Relaxed point defects in Cd2Cu3In3Si4S16 (P-4)

Each is one defect in a periodic cell, named by the atoms that it adds and removes. Nearby atoms may have rearranged, and its site needn't be the most stable one. Unless it was free, the lattice is the bulk crystal's, which may come from another functional.

Cu in place of one S atom (Cd8Cu13In12S63Si16, charge -1), loosely relaxed in r2SCAN:
112
Lattice="11.3466 0 0 0 11.3466 0 0 0 19.5615" pbc="T T T"
Cd 5.636 5.577 0.035
Cd 8.606 8.536 0.036
Cd 0.566 0.284 0.055
Cd 2.536 2.243 0.089
Cd 8.609 2.736 0.109
Cd 0.093 5.554 0.111
S 4.174 3.969 1.326
S 10.213 10.008 1.329
S 4.372 9.822 1.415
S 6.872 1.495 1.547
S 6.96 7.207 1.501
S 1.328 7.3 1.531
S 10.29 3.882 1.577
Cu 1.738 0.972 2.395
Si 5.477 2.798 2.483
Si 5.65 8.534 2.519
Si 0.048 8.703 2.479
Si 0.2 2.594 2.86
S 4.065 1.577 3.619
S 6.825 4.009 3.634
S 4.255 7.353 3.63
S 6.99 9.775 3.638
S 1.403 10.037 3.574
S 10.039 7.537 3.658
S 1.362 4.154 3.83
S 9.858 1.685 3.889
In 5.572 0.021 4.934
In 5.598 5.726 4.946
In 11.3 5.799 4.948
Cu 2.792 8.644 4.896
Cu 8.301 2.907 5.008
Cu 8.453 8.593 4.965
In 11.254 0.084 5.086
Cu 2.797 2.881 5.082
S 9.629 4.393 6.208
S 7.233 7.102 6.249
S 7.161 1.378 6.321
S 4.047 4.36 6.338
S 1.61 7.163 6.277
S 4.014 9.993 6.312
S 1.587 1.409 6.4
S 9.668 9.969 6.357
Si 8.453 5.734 7.346
Si 2.817 0.021 7.426
Si 8.421 0.012 7.385
Si 2.804 5.759 7.361
S 1.431 4.53 8.446
S 4.194 1.233 8.512
S 9.813 1.235 8.452
S 7.097 4.507 8.45
S 4.187 6.946 8.475
S 9.84 6.927 8.451
S 7.076 10.136 8.499
S 1.447 10.15 8.516
Cu 5.64 0.012 9.825
Cu 11.295 0.036 9.775
In 2.815 2.901 9.756
In 8.482 2.892 9.757
Cu 5.635 5.709 9.77
Cu 11.3 5.711 9.764
In 2.826 8.538 9.822
In 8.49 8.54 9.79
S 1.203 1.496 11.047
S 6.902 1.484 11.077
S 4.457 4.226 11.093
S 10.116 4.229 11.083
S 1.208 7.125 11.08
S 6.896 7.126 11.081
S 4.459 9.878 11.146
S 10.129 9.882 11.104
Si 5.683 2.846 12.175
Si 11.339 2.847 12.165
Si 5.692 8.485 12.199
Si 11.343 8.487 12.182
S 9.983 1.608 13.242
S 4.335 1.604 13.252
S 1.381 4.044 13.252
S 7.068 4.045 13.269
S 4.33 7.238 13.264
S 9.986 7.249 13.264
S 1.39 9.679 13.258
S 7.091 9.685 13.267
Cu 2.857 2.819 14.544
In 5.747 0.004 14.573
Cu 8.541 2.826 14.576
In 0.012 5.64 14.608
In 5.71 5.652 14.623
Cu 2.834 8.427 14.561
Cu 8.536 8.46 14.593
In 0.018 11.322 14.552
S 1.671 1.309 15.812
S 4.128 9.906 15.769
S 7.372 1.339 15.898
S 4.09 4.251 15.872
S 9.757 4.262 15.914
S 1.65 6.965 15.905
S 7.351 6.988 15.939
S 9.772 9.941 15.864
Si 2.914 11.26 16.872
Si 2.865 5.582 17.014
Si 8.594 11.311 17.007
Si 8.558 5.614 17.06
S 1.548 9.97 17.848
S 4.211 1.271 17.853
S 4.201 6.916 18.006
S 7.258 9.988 18.012
S 9.893 1.2 18.115
S 1.628 4.286 18.121
S 7.275 4.304 18.134
S 9.878 6.885 18.137
Cd 5.688 0.009 19.431
Cd 2.833 8.498 19.426

Cu in place of one S atom (Cd8Cu13In12S63Si16, charge -3), relaxed in r2SCAN:
112
Lattice="11.3466 0 0 0 11.3466 0 0 0 19.5615" pbc="T T T"
Cd 5.637 11.271 0.042
Cd 5.679 5.713 0.064
Cd 2.864 8.493 0.065
Cd 8.48 8.515 0.066
Cd 0.018 11.316 0.06
S 7.053 1.446 1.44
S 10.148 4.129 1.435
S 1.395 1.519 1.497
S 4.452 4.071 1.513
S 1.249 7.15 1.469
S 6.991 7.212 1.579
S 4.37 9.776 1.603
S 10.056 9.79 1.581
Si 0.09 2.841 2.537
Si 5.847 2.806 2.55
Si 11.33 8.422 2.614
Si 5.637 8.429 2.724
S 7.192 4.104 3.473
S 10.056 1.615 3.585
S 4.479 1.578 3.664
S 1.405 4.087 3.66
S 4.344 7.11 3.697
S 9.974 7.228 3.735
S 1.379 9.575 3.717
S 6.98 9.711 3.786
Cu 2.788 2.6 4.699
Cu 8.613 2.946 4.817
In 11.343 11.275 4.911
Cu 2.781 8.173 4.977
Cu 8.475 8.463 5.044
In 11.345 5.634 5.118
In 5.406 5.071 5.286
In 5.648 11.327 5.256
S 7.561 1.381 6.114
S 1.605 1.347 6.165
S 7.212 6.957 6.229
S 3.913 9.741 6.18
S 9.804 9.925 6.319
S 9.683 4.278 6.353
S 1.7 6.771 6.425
Cu 4.043 3.475 6.97
Si 2.916 11.323 7.173
Si 8.636 0.051 7.341
Si 8.424 5.713 7.365
S 4.59 1.263 7.565
Si 2.736 5.204 7.643
S 7.184 10.272 8.422
S 9.961 1.274 8.484
S 7.082 4.495 8.541
S 9.831 6.885 8.487
S 4.115 6.68 8.564
S 1.608 10.366 8.562
S 1.208 4.381 8.838
Cu 5.552 0.287 9.481
In 2.87 8.487 9.658
In 8.501 8.577 9.688
In 8.531 2.882 9.768
Cu 0.002 0.104 9.863
In 3.144 2.775 9.873
Cu 5.671 5.695 9.941
Cu 11.178 5.744 9.929
S 4.488 10.046 10.867
S 6.756 1.588 10.961
S 1.191 7.217 11.082
S 6.898 7.298 11.1
S 10.107 9.926 11.057
S 1.133 1.458 11.281
S 9.991 4.232 11.252
S 4.557 4.57 11.622
Si 5.681 8.752 12.073
Si 11.258 2.813 12.24
Si 11.327 8.571 12.156
Si 5.733 2.948 12.258
S 4.281 7.624 13.205
S 7.082 9.897 13.224
S 4.331 1.676 13.297
S 1.292 4.055 13.323
S 9.955 7.371 13.279
S 1.34 9.801 13.253
S 9.869 1.615 13.368
S 7.211 3.956 13.402
In 5.562 5.677 14.13
In 11.322 0.041 14.566
In 5.675 0.07 14.594
Cu 2.822 2.869 14.582
In 11.318 5.725 14.557
Cu 2.78 8.643 14.588
Cu 8.434 8.564 14.564
Cu 8.557 2.794 14.777
S 7.207 6.99 15.724
S 4.084 4.406 15.769
S 1.622 1.377 15.902
S 1.626 7.1 15.863
S 4.069 10.015 15.905
S 9.709 9.987 15.886
S 7.262 1.372 16.022
S 9.764 4.351 15.964
Si 2.889 5.732 16.912
Si 8.43 5.722 16.908
Si 2.838 0.016 16.997
Si 8.501 11.313 17.025
S 4.173 1.293 18.042
S 1.6 4.403 17.976
S 7.172 4.422 18.035
S 4.168 7.004 18.043
S 9.73 7.038 17.989
S 7.185 9.996 18.05
S 9.831 1.251 18.08
S 1.557 10.046 18.073
Cd 11.323 5.699 19.404
Cd 2.894 2.875 19.528
Cd 8.508 2.875 19.528

Cu in place of one S atom (Cd8Cu13In12S63Si16, charge -2, atomic moments summing to 0.7 μB), relaxed in r2SCAN:
112
Lattice="11.3466 0 0 0 11.3466 0 0 0 19.5615" pbc="T T T"
Cd 8.487 8.524 0.034
Cd 0.011 11.317 0.023
Cd 5.654 11.281 0.049
Cd 5.685 5.69 0.077
Cd 2.869 8.502 0.064
S 7.053 1.448 1.476
S 1.37 1.509 1.496
S 4.445 4.054 1.52
S 10.126 4.128 1.479
S 1.277 7.162 1.498
S 7.012 7.207 1.556
S 4.388 9.774 1.598
S 10.059 9.795 1.559
Si 0.079 2.828 2.555
Si 5.831 2.801 2.578
Si 11.337 8.444 2.607
Si 5.66 8.422 2.703
S 7.154 4.097 3.541
S 10.046 1.62 3.631
S 4.464 1.577 3.7
S 1.414 4.07 3.663
S 4.369 7.104 3.682
S 9.981 7.248 3.727
S 1.382 9.621 3.699
S 7.011 9.707 3.756
Cu 2.783 2.605 4.744
Cu 8.589 2.933 4.87
Cu 2.829 8.246 4.904
In 0.008 11.291 4.939
Cu 8.475 8.46 5.043
In 0.003 5.637 5.077
In 5.683 11.301 5.209
In 5.368 5.065 5.314
S 1.621 1.364 6.222
S 7.517 1.374 6.165
S 7.195 6.944 6.206
S 3.946 9.776 6.179
S 1.748 6.801 6.327
S 9.797 9.929 6.319
S 9.701 4.296 6.352
Cu 4.016 3.466 7.145
Si 2.931 11.322 7.208
Si 8.424 5.722 7.346
Si 8.623 0.032 7.359
Si 2.737 5.294 7.61
S 4.579 1.237 7.737
S 7.178 10.225 8.426
S 9.949 1.26 8.495
S 7.091 4.488 8.513
S 4.123 6.745 8.521
S 9.807 6.928 8.466
S 1.595 10.326 8.547
S 1.113 4.532 8.753
Cu 5.623 0.189 9.573
In 2.897 2.928 9.666
In 2.85 8.486 9.681
In 8.495 8.577 9.735
In 8.513 2.874 9.762
Cu 0.038 0.102 9.853
Cu 5.654 5.691 9.867
Cu 11.103 5.818 9.963
S 4.478 9.967 10.938
S 6.793 1.551 11.015
S 1.185 7.219 11.101
S 6.902 7.225 11.091
S 10.122 9.946 11.07
S 1.208 1.522 11.195
S 9.989 4.237 11.238
S 4.424 4.379 11.295
Si 5.677 8.64 12.103
Si 5.648 2.931 12.185
Si 11.301 2.854 12.211
Si 11.336 8.591 12.175
S 4.293 7.441 13.214
S 7.055 9.821 13.236
S 9.917 1.646 13.325
S 4.299 1.664 13.274
S 7.081 4.047 13.316
S 1.332 4.087 13.295
S 9.964 7.376 13.281
S 1.37 9.793 13.272
In 5.655 5.739 14.437
In 5.672 0.061 14.564
In 11.338 0.053 14.569
Cu 2.825 2.871 14.571
In 11.335 5.731 14.554
Cu 2.815 8.561 14.572
Cu 8.461 8.559 14.571
Cu 8.507 2.857 14.655
S 4.074 4.373 15.818
S 1.635 1.383 15.901
S 7.279 1.387 15.94
S 9.741 4.358 15.904
S 1.625 7.077 15.886
S 7.256 7.057 15.853
S 4.069 10.001 15.87
S 9.723 10.003 15.873
Si 2.853 0.005 16.983
Si 8.512 0.003 16.993
Si 2.87 5.71 16.955
Si 8.486 5.712 16.964
S 4.187 1.28 18.033
S 1.575 4.381 17.999
S 7.201 4.411 18.047
S 9.795 7.024 18.013
S 7.203 10.038 18.031
S 9.837 1.288 18.051
S 4.166 6.98 18.06
S 1.566 10.04 18.056
Cd 2.893 2.845 19.533
Cd -0.001 5.683 19.478
Cd 8.517 2.855 19.557

Cu in place of one Si atom (Cd8Cu13In12S64Si15, charge -3), loosely relaxed in r2SCAN:
112
Lattice="11.3466 0 0 0 11.3466 0 0 0 19.5615" pbc="T T T"
Cd 5.64 0.037 -0.001
Cd 2.749 2.723 0.048
Cd 8.592 2.953 0.048
Cd 5.702 5.636 -0.001
Cd 2.789 8.542 0.012
Cd 8.554 8.479 0.012
Cd 0.109 0.08 0.068
Cd 11.23 5.597 0.067
S 6.959 1.547 1.487
S 4.384 4.125 1.488
S 1.277 7.215 1.495
S 6.973 7.193 1.532
S 4.372 9.824 1.532
S 10.066 9.805 1.497
S 1.457 1.382 1.556
S 9.884 4.298 1.555
Si 5.671 2.835 2.579
Cu 0.011 2.852 2.562
Si 5.673 8.509 2.588
Si 11.345 8.509 2.601
S 9.839 1.53 3.647
S 4.307 1.651 3.724
S 7.035 4.017 3.726
S 1.525 4.16 3.651
S 4.302 7.298 3.693
S 10.021 7.29 3.74
S 1.324 9.727 3.74
S 7.044 9.72 3.692
In 11.214 0.09 4.899
In 0.128 5.579 4.902
In 5.686 0.026 4.972
Cu 8.533 2.746 4.99
Cu 2.796 2.9 4.989
In 5.657 5.643 4.975
Cu 2.809 8.495 5.001
Cu 8.534 8.518 5
S 1.615 1.375 6.276
S 9.723 4.291 6.269
S 7.288 7.042 6.297
S 4.055 9.976 6.295
S 7.255 1.362 6.387
S 4.085 4.306 6.384
S 1.614 7.088 6.388
S 9.729 9.929 6.385
Si 2.819 0.017 7.338
Si 8.526 5.653 7.334
Si 2.852 5.708 7.391
Si 8.492 11.308 7.392
S 4.202 1.207 8.477
S 9.87 1.191 8.492
S 1.475 4.481 8.493
S 7.145 4.465 8.477
S 4.231 6.9 8.52
S 9.88 6.868 8.474
S 1.464 10.149 8.476
S 7.116 10.117 8.523
In 2.838 2.84 9.74
In 8.508 2.832 9.741
In 2.828 8.526 9.748
Cu 0.006 0.004 9.783
Cu 5.649 0 9.79
Cu 5.697 5.671 9.79
Cu 11.34 5.67 9.783
In 8.52 8.492 9.75
S 1.224 1.472 11.091
S 6.885 1.467 11.086
S 4.459 4.207 11.086
S 10.121 4.201 11.092
S 1.215 7.144 11.087
S 6.902 7.136 11.108
S 4.442 9.883 11.109
S 10.132 9.877 11.087
Si 0 2.837 12.175
Si 5.673 2.837 12.172
Si 0 8.511 12.176
Si 5.673 8.51 12.173
S 4.296 7.284 13.243
S 7.05 9.738 13.242
S 4.301 1.628 13.266
S 9.976 1.613 13.259
S 7.044 4.046 13.267
S 1.368 4.061 13.26
S 9.976 7.298 13.269
S 1.37 9.723 13.269
In 5.684 0.006 14.575
Cu 2.831 2.846 14.57
Cu 8.514 2.827 14.571
In 0.004 5.679 14.596
In 5.659 5.667 14.576
Cu 2.841 8.495 14.561
Cu 8.505 8.527 14.559
In 11.34 11.341 14.594
S 7.277 7.055 15.831
S 4.067 9.967 15.833
S 1.629 1.358 15.854
S 7.305 1.354 15.871
S 4.038 4.32 15.872
S 9.715 4.317 15.854
S 1.63 7.042 15.873
S 9.714 9.98 15.872
Si 2.832 5.68 17.013
Si 8.489 5.693 16.955
Si 2.853 11.329 16.957
Si 8.51 11.342 17.013
S 4.174 1.306 17.938
S 7.169 4.37 17.937
S 9.821 6.995 17.947
S 1.521 10.028 17.95
S 4.149 6.987 18.046
S 7.194 10.034 18.046
S 9.8 1.276 18.061
S 1.542 4.4 18.061

Cu in place of one Si atom (Cd8Cu13In12S64Si15, charge -2, atomic moments summing to 0.8 μB), relaxed in r2SCAN:
112
Lattice="11.3466 0 0 0 11.3466 0 0 0 19.5615" pbc="T T T"
Cd 2.802 8.538 -0.001
Cd 8.542 8.482 0
Cd 0.093 0.085 0.097
Cd 2.738 2.737 0.101
Cd 8.606 2.939 0.101
Cd 11.25 5.59 0.095
S 6.954 1.542 1.498
S 4.39 4.132 1.499
S 1.287 7.219 1.497
S 6.971 7.195 1.528
S 4.373 9.824 1.528
S 10.056 9.802 1.499
S 1.455 1.362 1.648
S 9.888 4.314 1.649
Cu -0.001 2.838 2.631
Si 5.673 2.837 2.584
Si 5.672 8.509 2.581
Si 11.345 8.51 2.588
S 9.802 1.475 3.585
S 1.545 4.195 3.589
S 4.31 1.648 3.721
S 7.036 4.021 3.724
S 4.303 7.293 3.683
S 10.005 7.303 3.718
S 1.34 9.716 3.718
S 7.042 9.726 3.683
In 11.244 0.065 4.871
In 0.1 5.606 4.873
In 5.682 0.017 4.971
Cu 8.56 2.739 4.966
Cu 2.782 2.919 4.966
In 5.662 5.654 4.972
Cu 2.812 8.485 4.993
Cu 8.531 8.531 4.992
S 9.743 4.298 6.247
S 1.598 1.372 6.251
S 7.277 1.365 6.346
S 4.064 4.305 6.344
S 7.295 7.045 6.285
S 1.597 7.063 6.348
S 4.049 9.973 6.284
S 9.746 9.955 6.346
Si 2.813 0.014 7.327
Si 8.532 5.656 7.326
Si 2.833 5.694 7.38
Si 8.511 11.324 7.38
S 4.193 1.212 8.454
S 9.881 1.205 8.482
S 1.463 4.467 8.483
S 7.152 4.46 8.454
S 4.215 6.89 8.497
S 9.884 6.873 8.459
S 1.46 10.146 8.46
S 7.13 10.128 8.498
In 2.838 2.839 9.75
In 8.507 2.833 9.749
In 2.83 8.526 9.748
In 8.516 8.493 9.748
Cu 0.007 0.003 9.778
Cu 5.65 0.006 9.773
Cu 5.696 5.666 9.773
Cu 11.337 5.669 9.779
S 1.224 1.47 11.09
S 6.885 1.465 11.08
S 4.46 4.208 11.08
S 10.121 4.202 11.09
S 1.215 7.145 11.079
S 6.897 7.136 11.094
S 4.448 9.884 11.094
S 10.129 9.876 11.079
Si -0.001 2.837 12.175
Si 5.673 2.837 12.17
Si -0.001 8.51 12.172
Si 5.673 8.51 12.171
S 4.304 1.624 13.267
S 9.972 1.614 13.256
S 7.041 4.049 13.266
S 1.372 4.061 13.256
S 4.298 7.289 13.252
S 9.976 7.299 13.269
S 1.369 9.721 13.269
S 7.047 9.733 13.252
In 5.685 0.006 14.585
Cu 2.834 2.846 14.57
Cu 8.51 2.828 14.571
In 0.002 5.676 14.589
In 5.66 5.668 14.584
Cu 2.839 8.498 14.571
Cu 8.506 8.523 14.571
In 11.342 11.345 14.588
S 1.621 1.368 15.861
S 7.302 1.364 15.887
S 4.042 4.311 15.886
S 9.723 4.307 15.861
S 1.626 7.034 15.883
S 7.287 7.041 15.858
S 4.057 9.98 15.859
S 9.718 9.988 15.883
Si 8.515 0.006 17.018
Si 2.83 5.669 17.018
Si 8.506 5.677 16.973
Si 2.838 11.345 16.974
S 4.137 1.32 17.994
S 7.208 4.355 17.993
S 4.147 6.983 18.043
S 9.836 6.97 17.99
S 7.197 10.038 18.043
S 1.508 10.052 17.991
S 9.804 1.288 18.088
S 1.54 4.387 18.087
Cd 5.648 0.029 19.551
Cd 5.696 5.644 19.551

Cu in place of one In atom (Cd8Cu13In11S64Si16, charge -2), relaxed in r2SCAN:
112
Lattice="11.3466 0 0 0 11.3466 0 0 0 19.5615" pbc="T T T"
Cd 2.836 2.833 -0.001
Cd 5.672 5.678 0.006
Cd 2.836 8.508 0.004
Cd 0.001 11.337 0.007
S 1.298 1.53 1.53
S 6.972 1.531 1.525
S 4.374 4.138 1.529
S 10.047 4.139 1.526
S 1.294 7.196 1.525
S 6.97 7.214 1.536
S 4.378 9.821 1.524
S 10.048 9.802 1.537
Si 5.675 2.834 2.606
Si 11.345 2.836 2.607
Si 0 8.495 2.614
Si 5.672 8.522 2.613
S 4.314 1.61 3.691
S 9.987 1.606 3.691
S 1.359 4.06 3.691
S 7.033 4.063 3.691
S 4.314 7.297 3.699
S 9.999 7.27 3.714
S 1.36 9.719 3.7
S 7.022 9.746 3.712
Cu 2.837 2.836 4.99
Cu 8.51 2.835 4.985
Cu 2.837 8.509 5.013
Cu 8.51 8.508 4.984
In 0.028 0.007 5.057
In 5.644 0.004 5.087
In 0.031 5.666 5.088
In 5.646 5.663 5.056
S 1.619 1.393 6.313
S 7.304 1.387 6.316
S 4.056 4.274 6.312
S 9.719 4.281 6.316
S 1.659 7.031 6.332
S 7.305 7.043 6.306
S 4.014 9.988 6.332
S 9.715 9.974 6.305
Si 8.515 0.009 7.412
Si 8.505 5.66 7.411
Si 2.865 0.073 7.481
Si 2.809 5.596 7.476
S 9.89 1.209 8.501
S 7.132 4.458 8.498
S 4.223 6.882 8.463
S 9.893 6.873 8.476
S 1.45 10.137 8.469
S 7.129 10.143 8.48
S 4.118 1.322 8.555
S 1.561 4.345 8.554
Cu 5.615 0.061 9.726
Cu 0.06 5.606 9.718
In 2.837 8.509 9.739
Cu 0.055 0.055 9.832
Cu 2.842 2.833 9.779
In 8.512 2.834 9.82
Cu 5.614 5.612 9.815
In 8.511 8.507 9.767
S 1.321 1.549 11.003
S 4.356 4.121 11.003
S 6.883 1.448 11.095
S 10.142 4.222 11.092
S 1.213 7.126 11.058
S 6.881 7.131 11.074
S 4.461 9.89 11.06
S 10.137 9.883 11.078
Si 0.075 2.802 12.078
Si 5.601 2.868 12.078
Si 0.008 8.499 12.14
Si 5.668 8.516 12.14
S 4.28 1.622 13.247
S 9.987 1.655 13.226
S 1.396 4.048 13.248
S 7.035 4.015 13.227
S 4.29 7.305 13.242
S 1.385 9.711 13.241
S 9.976 7.301 13.255
S 7.046 9.715 13.256
In 0.006 0.026 14.468
In 5.665 0.029 14.5
Cu 8.511 2.834 14.539
In 0.01 5.641 14.5
In 5.669 5.643 14.468
Cu 2.838 2.834 14.565
Cu 2.837 8.508 14.568
Cu 8.511 8.507 14.57
S 7.271 7.02 15.848
S 9.751 9.995 15.848
S 1.609 1.356 15.868
S 7.297 1.36 15.861
S 4.066 4.313 15.868
S 9.723 4.31 15.861
S 1.607 7.031 15.868
S 4.067 9.985 15.866
Si 2.838 5.673 16.949
Si 8.498 5.67 16.943
Si 2.836 11.343 16.949
Si 8.523 11.345 16.942
S 4.139 1.297 18.028
S 9.821 1.293 18.035
S 1.535 4.372 18.029
S 7.201 4.376 18.036
S 4.138 6.972 18.033
S 9.804 6.969 18.022
S 1.536 10.045 18.034
S 7.218 10.046 18.022
Cd 5.68 -0.001 19.548
Cd 11.341 5.67 19.55
Cd 8.511 2.834 19.556
Cd 8.51 8.507 19.559

Cu in place of one In atom (Cd8Cu13In11S64Si16, charge -1, atomic moments summing to 0.8 μB), relaxed in r2SCAN:
112
Lattice="11.3466 0 0 0 11.3466 0 0 0 19.5615" pbc="T T T"
Cd 8.511 2.834 -0.001
Cd 8.511 8.507 -0.001
S 1.3 1.526 1.53
S 6.97 1.531 1.532
S 4.373 4.143 1.53
S 10.051 4.138 1.532
S 1.3 7.201 1.53
S 6.965 7.209 1.538
S 4.374 9.816 1.529
S 10.054 9.807 1.538
Si 0.003 2.833 2.604
Si 5.671 2.837 2.603
Si 0.006 8.502 2.613
Si 5.667 8.514 2.613
S 4.304 1.618 3.695
S 9.989 1.609 3.699
S 1.37 4.051 3.695
S 7.031 4.061 3.698
S 4.306 7.307 3.728
S 9.995 7.276 3.707
S 1.368 9.707 3.729
S 7.025 9.74 3.707
In 0.024 0.008 5.047
In 5.649 0.003 5.046
Cu 2.837 2.834 5.018
Cu 8.51 2.834 4.991
In 0.026 5.667 5.046
In 5.651 5.661 5.046
Cu 8.51 8.509 4.985
Cu 2.838 8.507 5.069
S 1.611 1.396 6.339
S 7.284 1.385 6.315
S 4.063 4.272 6.338
S 9.737 4.283 6.315
S 7.309 7.041 6.304
S 9.711 9.976 6.305
S 1.641 7.005 6.361
S 4.033 10.011 6.36
Si 8.498 0.004 7.399
Si 8.521 5.664 7.396
Si 2.835 0.056 7.487
Si 2.84 5.613 7.486
S 9.878 1.207 8.481
S 7.144 4.464 8.484
S 4.235 6.909 8.464
S 9.897 6.886 8.475
S 1.438 10.108 8.465
S 7.121 10.13 8.477
S 4.096 1.281 8.635
S 1.579 4.389 8.635
Cu 5.635 0.041 9.738
Cu 0.039 5.631 9.735
Cu 0.038 0.037 9.807
Cu 2.838 2.835 9.78
In 8.512 2.834 9.797
Cu 5.634 5.635 9.805
In 2.838 8.509 9.76
In 8.511 8.508 9.774
S 1.277 1.572 10.927
S 4.398 4.098 10.927
S 6.911 1.434 11.094
S 10.111 4.237 11.092
S 1.208 7.14 11.072
S 6.889 7.12 11.079
S 4.467 9.877 11.073
S 10.132 9.896 11.079
Si 0.055 2.836 12.069
Si 5.618 2.833 12.071
Si 0.005 8.517 12.155
Si 5.67 8.499 12.155
S 4.276 1.61 13.221
S 10.012 1.641 13.202
S 7.01 4.028 13.203
S 1.398 4.057 13.22
S 4.289 7.285 13.243
S 1.386 9.73 13.244
S 9.979 7.306 13.256
S 7.043 9.709 13.257
In 0.005 0.022 14.51
In 5.664 0.021 14.511
Cu 2.837 2.834 14.535
Cu 8.51 2.834 14.492
In 0.011 5.647 14.511
In 5.67 5.647 14.511
Cu 2.838 8.507 14.564
Cu 8.511 8.508 14.569
S 7.307 1.365 15.835
S 9.713 4.303 15.834
S 1.618 1.367 15.863
S 4.056 4.301 15.863
S 1.61 7.029 15.86
S 7.277 7.024 15.853
S 4.065 9.986 15.86
S 9.745 9.991 15.853
Si 8.517 0.004 16.943
Si 8.504 5.665 16.943
Si 2.838 -0.001 16.951
Si 2.836 5.669 16.951
S 4.143 1.297 18.026
S 9.817 1.3 18.027
S 1.531 4.372 18.028
S 7.205 4.37 18.028
S 4.14 6.969 18.026
S 9.807 6.966 18.019
S 1.535 10.047 18.026
S 7.215 10.05 18.02
Cd 2.838 2.834 19.559
Cd 5.674 5.674 19.559
Cd 11.344 5.672 19.555
Cd 2.837 8.508 19.559
Cd -0.001 11.342 19.559
Cd 5.677 11.343 19.554

Cd in place of one S atom (Cd9Cu12In12S63Si16, charge +2), relaxed in r2SCAN:
112
Lattice="11.3466 0 0 0 11.3466 0 0 0 19.5615" pbc="T T T"
Cd 2.837 8.515 0
Cd 5.654 11.334 0.004
S 1.306 1.515 1.53
S 10.024 4.146 1.489
S 1.31 7.174 1.529
S 6.972 7.171 1.522
S 10.05 9.8 1.541
S 6.938 1.534 1.575
S 4.354 4.156 1.56
S 4.367 9.813 1.577
Si 11.32 2.833 2.522
Si 5.713 2.918 2.593
Si 0.009 8.481 2.569
Si 5.681 8.474 2.574
S 1.35 4.084 3.612
S 9.957 1.637 3.658
S 7.098 4.128 3.687
S 4.306 7.279 3.716
S 9.987 7.271 3.692
S 1.365 9.706 3.692
S 7.076 9.692 3.657
S 4.448 1.778 3.951
Cu 2.487 2.481 4.678
In 11.267 11.295 4.916
Cu 8.513 2.862 4.963
In 11.311 5.64 4.992
In 5.681 5.687 5.032
Cu 2.845 8.518 4.984
Cu 8.517 8.483 4.993
In 5.756 11.246 5.013
S 1.706 6.95 6.244
S 1.496 1.373 6.312
S 7.313 1.377 6.278
S 9.731 4.271 6.331
S 7.295 7.066 6.328
S 4.032 10 6.306
S 9.717 9.952 6.312
Cd 4.374 3.467 6.538
Si 2.804 0.032 7.35
Si 8.525 0.01 7.395
Si 8.51 5.669 7.383
Si 2.841 5.67 7.475
S 4.184 1.392 8.373
S 9.886 1.247 8.46
S 1.474 4.431 8.509
S 7.119 4.437 8.458
S 4.246 6.887 8.467
S 9.88 6.895 8.457
S 1.493 10.187 8.504
S 7.127 10.153 8.451
Cu 5.67 0.077 9.709
Cu 11.315 0.028 9.777
In 8.506 2.822 9.812
Cu 5.692 5.674 9.78
Cu 11.318 5.684 9.78
In 2.851 8.532 9.811
In 8.509 8.536 9.781
In 2.798 2.862 9.984
S 4.48 9.939 11.031
S 1.199 1.419 11.142
S 6.865 1.476 11.079
S 10.15 4.201 11.066
S 4.477 4.254 11.126
S 1.222 7.144 11.069
S 6.893 7.162 11.073
S 10.133 9.897 11.072
Si 11.331 2.828 12.213
Si 5.69 2.858 12.212
Si 11.342 8.52 12.174
Si 5.686 8.557 12.158
S 4.293 7.348 13.225
S 9.959 7.304 13.241
S 1.37 9.74 13.247
S 7.064 9.762 13.239
S 4.301 1.638 13.262
S 9.946 1.614 13.263
S 1.364 4.06 13.258
S 7.07 4.082 13.261
In 5.664 5.716 14.546
In 5.677 0.009 14.577
In 11.342 0.002 14.586
Cu 2.833 2.849 14.573
Cu 8.507 2.846 14.58
In 11.335 5.698 14.574
Cu 2.83 8.532 14.567
Cu 8.502 8.525 14.565
S 1.617 1.377 15.88
S 7.287 1.378 15.885
S 4.059 4.331 15.853
S 9.73 4.314 15.878
S 1.615 7.059 15.87
S 7.283 7.059 15.87
S 4.061 9.986 15.874
S 9.723 9.98 15.883
Si 2.838 0.004 16.968
Si 8.501 0.002 16.976
Si 2.84 5.691 16.957
Si 8.5 5.682 16.961
S 4.151 1.303 18.034
S 9.813 1.297 18.041
S 1.537 4.378 18.015
S 7.182 4.374 18.01
S 4.145 6.995 18.023
S 9.809 6.988 18.016
S 1.535 10.041 18.027
S 7.191 10.05 18.042
Cd 2.833 2.839 19.536
Cd 8.47 2.824 19.529
Cd 5.651 5.669 19.531
Cd 11.344 5.683 19.517
Cd 11.342 11.323 19.544
Cd 8.502 8.505 19.551
